Relaxed surfaces of ScHf3N4 (Pm-3m)

Miller indices refer to the conventional cell with roughly a = 4.5 Å. A slab's termination, or an adsorbate's site, needn't be the most stable one. Unless it was free, the lattice is the bulk crystal's, which may come from another functional.

A (310) slab (24 Hf, 32 N and 8 Sc atoms), relaxed in r2SCAN+rVV10 with the first 24 atoms held:
64
Lattice="4.5034 0 0 0 14.2411 0 0 0 25.6808" pbc="T T F"
Hf 0 4.272 11.06
N 2.252 4.272 11.06
Sc 0 11.393 11.06
N 2.252 11.393 11.06
N 0 2.136 11.772
Hf 2.252 2.136 11.772
N 0 9.257 11.772
Hf 2.252 9.257 11.772
Hf 0 0 12.484
N 2.252 0 12.484
Sc 0 7.121 12.484
N 2.252 7.121 12.484
N 0 4.984 13.196
Hf 2.252 4.984 13.196
N 0 12.105 13.196
Hf 2.252 12.105 13.196
Sc 0 2.848 13.909
N 2.252 2.848 13.909
Hf 0 9.969 13.909
N 2.252 9.969 13.909
N 0 0.712 14.621
Hf 2.252 0.712 14.621
N 0 7.833 14.621
Hf 2.252 7.833 14.621
N 0 0.556 7.493
N 0 7.699 7.527
Hf 2.252 0.591 7.614
Hf 2.252 7.707 7.62
N 2.252 5.721 8.225
N 2.252 12.826 8.175
Sc 0 5.686 8.258
Hf 0 12.836 8.344
N 0 10.726 8.942
N 0 3.635 8.956
Hf 2.252 3.648 8.982
Hf 2.252 10.768 8.987
Sc 0 1.521 9.504
Hf 0 8.631 9.511
N 2.252 1.442 9.587
N 2.252 8.552 9.593
N 0 6.425 10.338
Hf 2.252 6.441 10.379
N 0 13.553 10.358
Hf 2.252 13.565 10.355
Hf 0 5.674 15.319
N 2.252 5.67 15.343
Sc 0 12.783 15.302
N 2.252 12.805 15.328
N 0 3.553 16.109
N 0 10.666 16.103
Hf 2.252 3.47 16.194
Hf 2.252 10.587 16.165
Hf 0 1.34 16.67
Sc 0 8.469 16.719
N 2.252 8.505 16.732
N 2.252 1.401 16.778
Hf 2.252 6.393 17.346
Hf 2.252 13.521 17.32
N 0 6.395 17.477
N 0 13.526 17.483
Hf 0 11.556 18.049
Sc 0 4.413 18.142
N 2.252 4.434 18.113
N 2.252 11.534 18.187

A (110) slab (12 Hf, 16 N and 4 Sc atoms), relaxed in r2SCAN+rVV10:
32
Lattice="4.5034 0 0 0 6.3688 0 0 0 27.7377" pbc="T T F"
N 0 4.786 7.584
Hf 2.252 4.77 7.719
Sc 0 3.198 9.082
N 2.252 3.263 9.088
Hf 0 6.28 9.144
N 2.252 6.312 9.066
Hf 2.252 1.586 10.563
N 0 1.611 10.681
N 0 4.775 10.687
Hf 2.252 4.786 10.771
Sc 0 0.021 12.26
N 2.252 0.026 12.282
Hf 0 3.182 12.26
N 2.252 3.158 12.266
N 0 1.6 13.858
Hf 2.252 1.597 13.852
N 0 4.785 13.879
Hf 2.252 4.781 13.885
Sc 0 3.206 15.478
N 2.252 3.211 15.456
N 2.252 6.342 15.472
Hf 0 6.367 15.478
Hf 2.252 1.602 16.967
N 0 1.59 17.051
N 0 4.795 17.057
Hf 2.252 4.77 17.175
N 2.252 0.079 18.649
Hf 0 3.096 18.594
Sc 0 0.013 18.656
N 2.252 3.127 18.672
Hf 2.252 1.586 20.019
N 0 1.601 20.154

A (210) slab (18 Hf, 24 N and 6 Sc atoms), relaxed in r2SCAN+rVV10 with the first 16 atoms held:
48
Lattice="4.5034 0 0 0 10.07 0 0 0 26.077" pbc="T T F"
N 0 0 11.528
Hf 2.252 0 11.528
Hf 0 5.035 11.528
N 2.252 5.035 11.528
N 0 3.021 12.535
Hf 2.252 3.021 12.535
Sc 0 8.056 12.535
N 2.252 8.056 12.535
Hf 0 1.007 13.542
N 2.252 1.007 13.542
N 0 6.042 13.542
Hf 2.252 6.042 13.542
Sc 0 4.028 14.549
N 2.252 4.028 14.549
N 0 9.063 14.549
Hf 2.252 9.063 14.549
N 2.252 2.938 7.521
N 0 7.983 7.547
Hf 2.252 8 7.644
Hf 0 2.933 7.652
N 0 1.101 8.536
N 2.252 6.143 8.544
Hf 2.252 1.088 8.596
Sc 0 6.117 8.554
Hf 2.252 4.119 9.417
Hf 0 9.144 9.414
N 0 4.035 9.469
N 2.252 9.046 9.508
N 2.252 2.031 10.524
N 0 7.081 10.515
Sc 0 2.055 10.557
Hf 2.252 7.081 10.555
Hf 2.252 1.982 15.53
Hf 0 7.017 15.534
N 0 1.986 15.552
N 2.252 7.024 15.574
N 2.252 0.009 16.588
N 0 5.042 16.607
Hf 2.252 4.95 16.676
Sc 0 9.984 16.664
Hf 0 2.918 17.463
N 0 7.949 17.543
Hf 2.252 7.969 17.507
N 2.252 2.935 17.57
Hf 2.252 1.062 18.443
Sc 0 6.121 18.511
N 2.252 6.133 18.475
N 0 1.11 18.565
